Relaxed surfaces of Cu2ZnSnSeTe3 (P1)

Miller indices refer to the conventional cell with roughly a = 6.0 Å, b = 6.0 Å, c = 7.3 Å, alpha = 65.9°, beta = 65.9°, gamma = 90.0°. A slab's termination, or an adsorbate's site, needn't be the most stable one. Unless it was free, the lattice is the bulk crystal's, which may come from another functional.

A (101) slab (6 Cu, 3 Se, 3 Sn, 9 Te and 3 Zn atoms), relaxed in r2SCAN+rVV10 with the first 11 atoms held:
24
Lattice="5.9889 0 0 -2.9647 6.6754 0 0 0 29.7185" pbc="T T F"
Te 1.567 6.03 11.869
Cu 3.068 4.036 12.495
Te 1.641 1.965 12.976
Cu -0.061 6.574 13.779
Se -1.554 4.769 14.339
Sn -0.07 2.729 15.029
Te 4.334 0.573 15.785
Zn 3.071 5.325 16.322
Te 1.542 3.356 17.224
Cu 3.043 1.363 17.849
Te -1.348 5.967 18.331
Te 1.293 4.615 7.249
Cu 2.966 6.16 8.053
Cu 2.529 3.001 8.718
Se 1.497 0.819 9.018
Sn 0.037 5.393 9.622
Te 4.36 3.275 10.395
Zn 0.06 1.32 10.996
Cu 0.025 3.994 19.214
Se 4.531 2.103 19.569
Sn 5.894 0.008 20.438
Zn 2.695 2.455 21.059
Te 1.322 4.615 21.312
Te 1.488 0.74 22.511

A (101) slab (12 Cu, 6 Se, 6 Sn, 18 Te and 6 Zn atoms), relaxed in r2SCAN+rVV10 with the first 22 atoms held:
48
Lattice="7.3041 0 0 -2.4424 10.9468 0 0 0 30.344" pbc="T T F"
Te 0.002 1.594 11.869
Te 2.433 7.068 11.869
Cu 4.875 1.031 12.495
Cu 0.001 6.505 12.495
Te 3.561 3.176 12.976
Te -1.312 8.649 12.976
Cu 1.16 2.861 13.779
Cu 3.59 8.334 13.779
Se 0.116 4.958 14.339
Se 2.547 10.432 14.339
Sn 4.953 4.43 15.029
Sn 0.08 9.903 15.029
Te 1.195 1.28 15.785
Te 3.626 6.753 15.785
Zn 6.051 0.505 16.322
Zn 1.177 5.978 16.322
Te 4.872 2.702 17.224
Te -0.001 8.175 17.224
Cu 2.441 2.139 17.849
Cu 4.872 7.612 17.849
Te 1.127 4.283 18.331
Te 3.558 9.757 18.331
Te 1.27 7.769 7.335
Te 6.058 2.39 7.424
Cu 6.854 0.228 8.14
Cu -0.709 7.441 8.78
Cu 4.001 2.086 8.884
Se 2.547 3.919 8.939
Se 4.976 9.199 9.08
Sn 0.136 3.312 9.634
Sn 2.412 8.687 9.567
Te 3.656 0.138 10.426
Te -1.233 5.622 10.433
Zn 3.578 4.879 10.913
Zn -1.251 10.379 10.956
Cu 6.078 3.824 19.201
Cu 1.15 9.204 19.249
Se 2.628 0.483 19.588
Se 4.888 5.929 19.565
Sn 0.115 0.291 20.307
Sn 2.448 5.455 20.46
Cu 2.957 9.23 20.85
Zn -1.459 7.602 20.906
Zn 3.65 2.016 21.091
Te 6.149 2.493 21.378
Te 1.074 7.684 21.474
Te 4.879 9.417 22.445
Te 2.538 3.763 22.581

A (-111) slab (6 Cu, 3 Se, 3 Sn, 9 Te and 3 Zn atoms), relaxed in r2SCAN+rVV10 with the first 8 atoms held:
24
Lattice="7.3225 0 0 -0.0198 8.4497 0 0 0 22.2781" pbc="T T F"
Te 4.721 4.166 10.6
Se 1.232 6.454 10.623
Te 1.305 1.993 10.669
Te 4.915 0.045 10.843
Sn 0.015 4.32 11.523
Zn 3.542 6.341 11.489
Cu 0.041 8.353 11.507
Cu 3.664 2.109 11.678
Te 6.255 6.18 7.117
Te 2.301 8.371 7.108
Se 6.129 2.184 7.208
Te 2.508 4.259 7.319
Sn 4.961 0.023 8.033
Zn 1.14 2.137 7.998
Cu 4.955 4.149 8.02
Cu 1.267 6.282 8.202
Se 3.651 2.031 14.083
Te 3.628 6.258 14.136
Te 0.089 8.392 14.107
Zn 5.995 2.023 14.328
Cu 2.532 4.033 14.367
Te 0.04 4.208 14.396
Cu 6.079 6.339 14.412
Sn 2.577 0.061 15.613

A (1-11) slab (6 Cu, 3 Se, 3 Sn, 9 Te and 3 Zn atoms), relaxed in r2SCAN+rVV10 with the first 8 atoms held:
24
Lattice="7.3285 0 0 -0.0259 8.4496 0 0 0 22.2639" pbc="T T F"
Zn 1.209 6.337 10.597
Sn 4.902 0.091 10.731
Cu 1.08 2.104 10.765
Cu 4.917 4.123 10.759
Te 2.442 4.162 11.413
Se 6.148 2.225 11.588
Te 2.285 0.04 11.667
Te 6.113 6.214 11.663
Sn 0.133 4.482 6.658
Cu 0.1 0.009 7.885
Te 4.931 0.048 7.859
Zn 3.684 2.3 7.861
Cu 3.508 6.419 7.915
Te 1.171 2.229 8.167
Te 4.99 4.443 8.176
Se 1.213 6.456 8.159
Zn 6.124 1.997 14.078
Sn 2.466 4.256 14.224
Cu 5.936 6.273 14.225
Cu 2.462 8.277 14.232
Te 0.01 8.288 14.851
Se 3.688 6.366 15.035
Te 7.16 4.194 15.147
Te 3.704 1.922 15.156

A (011) slab (6 Cu, 3 Se, 3 Sn, 9 Te and 3 Zn atoms), relaxed in r2SCAN+rVV10 with the first 11 atoms held:
24
Lattice="5.9852 0 0 2.97 6.673 0 0 0 29.9366" pbc="T T F"
Te 4.561 3.29 11.399
Cu 6.005 5.308 12.077
Te 1.535 0.666 12.5
Zn 2.868 2.753 13.367
Se 7.322 4.596 13.965
Sn 8.845 6.619 14.622
Te 4.372 2.138 15.434
Cu 6.009 4.038 15.905
Te 4.537 5.961 16.759
Cu 3.011 1.307 17.437
Te 1.511 3.338 17.86
Te 4.412 4.693 7.084
Se 1.322 1.99 8.548
Zn 5.417 6.547 8.516
Sn 2.912 3.907 9.194
Te 7.424 6.122 10.108
Cu 6.078 1.403 10.5
Zn 2.904 5.373 18.737
Se 4.365 0.596 19.291
Sn 5.876 2.615 20.007
Cu 2.702 0.62 20.905
Te 4.451 4.88 20.851
Cu 2.856 3.216 21.648
Te 1.077 1.768 22.404

A (110) slab (6 Cu, 3 Se, 3 Sn, 9 Te and 3 Zn atoms), relaxed in r2SCAN+rVV10 with the first 8 atoms held:
24
Lattice="7.327 0 0 -0.009 8.4842 0 0 0 22.2138" pbc="T T F"
Sn 4.864 4.236 10.584
Cu 5.011 0.001 10.718
Zn 1.186 2.011 10.708
Cu 1.171 6.473 10.724
Se 7.309 8.451 11.412
Te 3.59 6.514 11.541
Te 3.648 1.967 11.63
Te 0.144 4.284 11.59
Sn 2.375 0.076 6.565
Cu 6.072 2.27 7.827
Zn 6.057 6.412 7.816
Cu 2.549 4.319 7.879
Se 4.882 4.295 7.903
Te 4.82 0.133 8.116
Te 1.213 2.231 8.079
Te 1.248 6.419 8.141
Sn 7.298 0.04 14.052
Cu 3.634 2.282 14.179
Cu 0.158 4.246 14.175
Zn 3.64 6.217 14.199
Se 2.429 4.212 14.75
Te 2.586 0.06 14.993
Te 6.052 2.298 15.064
Te 6.126 6.239 15.127

A (112) slab (6 Cu, 3 Se, 3 Sn, 9 Te and 3 Zn atoms), relaxed in r2SCAN+rVV10 with the first 8 atoms held:
24
Lattice="7.3041 0 0 -0.0029 8.4842 0 0 0 22.2482" pbc="T T F"
Se 0.125 4.196 10.606
Te 3.635 6.501 10.594
Te 3.57 1.954 10.674
Te 0.01 0.029 10.813
Cu 1.168 2.217 11.495
Sn 4.961 4.222 11.475
Zn 1.186 6.239 11.5
Cu 4.88 8.471 11.654
Te 6.086 2.278 7.051
Te 6.011 6.224 7.075
Te 2.382 4.333 7.339
Se 2.532 8.473 7.251
Zn 3.596 2.102 7.992
Cu 3.609 6.454 8.012
Sn 0.045 8.472 8.004
Cu 7.292 4.277 8.17
Te 1.219 1.965 14.093
Te 1.173 6.257 14.148
Se 4.768 8.348 14.065
Te 4.855 4.188 14.34
Zn 6.009 1.859 14.352
Cu 2.373 4.117 14.38
Cu 6.019 6.423 14.362
Sn 2.525 8.354 15.584

A (010) slab (6 Cu, 3 Se, 3 Sn, 9 Te and 3 Zn atoms), relaxed in r2SCAN+rVV10 with the first 11 atoms held:
24
Lattice="5.9852 0 0 2.9944 6.6888 0 0 0 29.7903" pbc="T T F"
Te 4.401 5.998 11.956
Cu 3.039 3.896 12.487
Se 4.356 1.957 13.046
Cu 3.043 0.068 13.76
Te 7.524 4.771 14.368
Sn 5.878 2.64 15.061
Te 1.57 0.535 15.811
Zn 2.872 5.325 16.559
Te 4.376 3.301 17.303
Cu 3.014 1.199 17.835
Se 7.326 5.949 18.394
Se 4.773 4.523 7.486
Cu 3.136 5.912 8.14
Cu 3.347 3.217 8.77
Te 4.48 0.827 8.949
Sn 5.876 5.338 9.694
Te 1.561 3.229 10.491
Zn 5.835 1.285 11.201
Cu 5.959 4.117 19.146
Te 1.412 2.039 19.632
Sn 8.837 6.542 20.476
Zn 3.321 2.362 21.308
Te 4.621 4.58 21.26
Te 4.399 0.517 22.669

A (1-10) slab (6 Cu, 3 Se, 3 Sn, 9 Te and 3 Zn atoms), relaxed in r2SCAN+rVV10 with the first 8 atoms held:
24
Lattice="7.3041 0 0 -2.4395 6.9089 0 0 0 25.0688" pbc="T T F"
Sn 0.082 0.062 11.408
Se 2.55 0.931 11.382
Cu 2.435 3.337 11.415
Te 4.866 4.178 11.456
Zn 3.611 0.039 13.426
Te 1.121 4.319 13.382
Cu 6.024 3.498 13.645
Te 6.06 0.944 13.687
Sn 2.495 3.417 7.017
Te 2.619 0.588 7.145
Se 5.008 4.249 7.131
Cu -2.042 6.493 7.75
Te 5.986 0.838 9.121
Zn 6.041 3.501 9.172
Te 1.228 4.334 9.405
Cu 1.132 6.881 9.425
Te 2.351 0.718 15.622
Se 4.952 4.469 15.573
Sn 2.52 3.513 15.679
Cu 4.727 6.904 15.849
Zn -0.998 3.17 17.11
Cu 1.625 6.713 17.168
Te 6.151 0.828 18.017
Te 1.215 4.355 17.952

A (100) slab (6 Cu, 3 Se, 3 Sn, 9 Te and 3 Zn atoms), relaxed in r2SCAN+rVV10 with the first 11 atoms held:
24
Lattice="5.9889 0 0 -2.989 6.6847 0 0 0 29.8044" pbc="T T F"
Te 1.334 0.659 11.366
Cu 0.044 2.785 11.97
Se 1.41 4.701 12.487
Zn 0.047 6.622 13.229
Te 4.606 1.931 13.917
Sn 2.895 4.032 14.535
Te -1.482 6.166 15.346
Cu -0.121 1.337 16.054
Te 1.31 3.347 16.714
Cu 0.019 5.474 17.317
Se 4.375 0.705 17.834
Se 1.468 2.049 7.29
Te 1.693 6.014 8.373
Zn 0.438 3.784 8.502
Sn 2.944 1.309 9.167
Te -1.555 3.504 10.11
Cu 2.79 5.429 10.602
Zn 3.008 2.606 18.554
Te -1.443 4.673 19.26
Sn 5.764 0.059 19.967
Te 1.432 2.217 20.682
Cu 0.293 4.586 21.03
Cu 2.949 0.543 21.611
Te 1.795 5.932 22.49

A (20-1) slab (10 Cu, 5 Se, 5 Sn, 15 Te and 5 Zn atoms), relaxed in r2SCAN+rVV10 with the first 8 atoms held:
40
Lattice="5.9889 0 0 -0.0135 16.925 0 0 0 22.9504" pbc="T T F"
Se 1.41 6.322 11.364
Sn 5.895 12.677 11.406
Cu 0.044 4.341 11.478
Zn 0.047 8.379 11.461
Te 1.617 10.488 11.484
Te 1.518 14.958 11.501
Cu 5.892 0.017 11.587
Te 1.334 2.133 11.578
Sn 5.798 8.541 6.937
Te 1.731 6.407 7.121
Te 1.365 14.81 7.118
Se 1.54 2.184 7.219
Te 1.636 10.69 7.191
Cu 0.543 0.141 7.777
Zn 0.493 4.287 7.81
Cu 0.287 12.691 7.886
Zn 2.866 14.681 9.188
Sn 2.999 2.066 9.343
Cu 2.999 10.633 9.339
Se 4.364 12.638 9.264
Te 4.473 4.455 9.43
Cu 2.827 6.474 9.424
Te 4.383 8.495 9.439
Te 4.611 16.729 9.364
Se 4.428 16.856 13.447
Te 4.554 4.07 13.563
Sn 2.89 6.333 13.568
Te 4.493 8.661 13.603
Cu 2.972 14.962 13.613
Zn 2.968 1.874 13.656
Te 4.287 12.726 13.701
Cu 2.792 10.606 13.78
Cu 0.442 4.186 15.205
Cu 0.488 8.631 15.152
Zn 0.487 12.643 15.163
Se 1.495 10.608 15.741
Te 1.567 2.051 15.83
Te 1.642 14.842 15.795
Te 1.383 6.409 15.865
Sn 5.573 16.853 15.908

A (203) slab (10 Cu, 5 Se, 5 Sn, 15 Te and 5 Zn atoms), relaxed in r2SCAN+rVV10 with the first 8 atoms held:
40
Lattice="5.9889 0 0 0.084 16.8955 0 0 0 22.9806" pbc="T T F"
Zn 3.071 2.11 11.378
Sn 2.955 6.389 11.444
Se 1.47 8.543 11.436
Te 1.701 12.647 11.371
Te 1.37 4.105 11.478
Cu 2.963 10.432 11.478
Cu 3.127 14.764 11.571
Te 1.626 16.853 11.609
Sn 3.167 10.639 6.933
Te 1.613 16.882 7.025
Te 1.438 4.099 7.129
Te 1.275 8.479 7.145
Se 1.401 12.636 7.202
Zn 2.529 6.311 7.722
Cu 2.485 14.612 7.76
Cu 2.658 2.05 7.907
Cu 0.045 4.123 9.241
Te 4.683 6.328 9.242
Zn 0.131 12.561 9.238
Sn 5.953 0.039 9.275
Se 4.48 2.244 9.363
Cu 0.127 8.487 9.428
Te 4.428 14.642 9.357
Te 4.528 10.482 9.484
Te 4.545 2.079 13.543
Se 4.579 14.949 13.488
Zn 0.275 8.39 13.64
Te 4.438 10.356 13.561
Sn 5.956 12.707 13.563
Cu 0.074 4.102 13.662
Te 4.598 6.246 13.738
Cu 0.084 16.886 13.653
Zn 2.727 14.907 15.031
Cu 2.515 6.11 15.147
Cu 2.551 10.54 15.172
Se 1.348 4.184 15.645
Te 1.638 8.343 15.816
Te 1.303 0.016 15.851
Te 1.534 12.729 15.856
Sn 3.104 2.265 16.038

A (111) slab (6 Cu, 3 Se, 3 Sn, 9 Te and 3 Zn atoms), relaxed in r2SCAN+rVV10 with the first 8 atoms held:
24
Lattice="7.3225 0 0 -2.4134 6.9197 0 0 0 25.0577" pbc="T T F"
Se 3.716 2.519 11.365
Cu 3.684 0.114 11.487
Zn 6.026 3.384 11.48
Te -1.088 6.024 11.601
Sn 2.499 3.414 13.501
Te 2.521 6.194 13.55
Te -0.117 2.49 13.653
Cu -2.333 6.857 13.693
Te 3.66 2.709 7.049
Se -1.173 6.072 7.229
Zn 3.302 0.342 7.795
Cu 5.757 3.816 7.808
Te 0.112 2.758 9.339
Cu 2.661 3.295 9.305
Sn 4.903 6.904 9.299
Te 2.336 5.884 9.454
Se -1.154 6.037 15.589
Cu -1.124 3.645 15.713
Te 3.829 2.568 15.8
Zn 1.198 6.769 15.783
Cu 2.1 3.753 17.193
Te -0.097 2.778 17.877
Sn -2.163 6.868 17.946
Te 2.361 6.103 18.013

A (012) slab (8 Cu, 4 Se, 4 Sn, 12 Te and 4 Zn atoms), relaxed in r2SCAN+rVV10 with the first 12 atoms held:
32
Lattice="5.9852 0 0 2.9456 10.7726 0 0 0 27.1743" pbc="T T F"
Zn 2.893 3.426 11.295
Te 1.56 1.184 11.581
Cu 6.005 9.985 12.225
Te 4.561 7.896 12.641
Cu 6.034 5.804 12.857
Te 4.397 3.921 13.394
Sn 5.899 1.616 13.78
Se 7.322 10.307 14.217
Zn 2.868 8.41 14.615
Te 7.52 6.169 14.902
Cu 3.035 4.196 15.545
Te 1.591 2.108 15.961
Se 1.282 0.276 7.373
Sn 1.724 2.789 7.969
Te 4.419 6.991 8.129
Zn 5.46 9.354 8.486
Te 4.409 2.868 9.187
Cu 5.633 5.102 9.283
Cu 6.131 0.901 9.421
Te 7.433 9.758 10.091
Sn 2.902 7.384 10.438
Se 7.334 5.32 10.888
Cu 3.155 0.083 16.234
Te 4.323 8.991 16.756
Sn 5.861 6.616 17.154
Se 4.538 4.418 17.447
Zn 6.092 2.489 18.097
Cu 8.307 8.969 18.333
Te 4.29 0.61 18.444
Cu 2.642 4.599 18.858
Te 7.451 6.82 19.379
Te 2.173 2.343 19.785
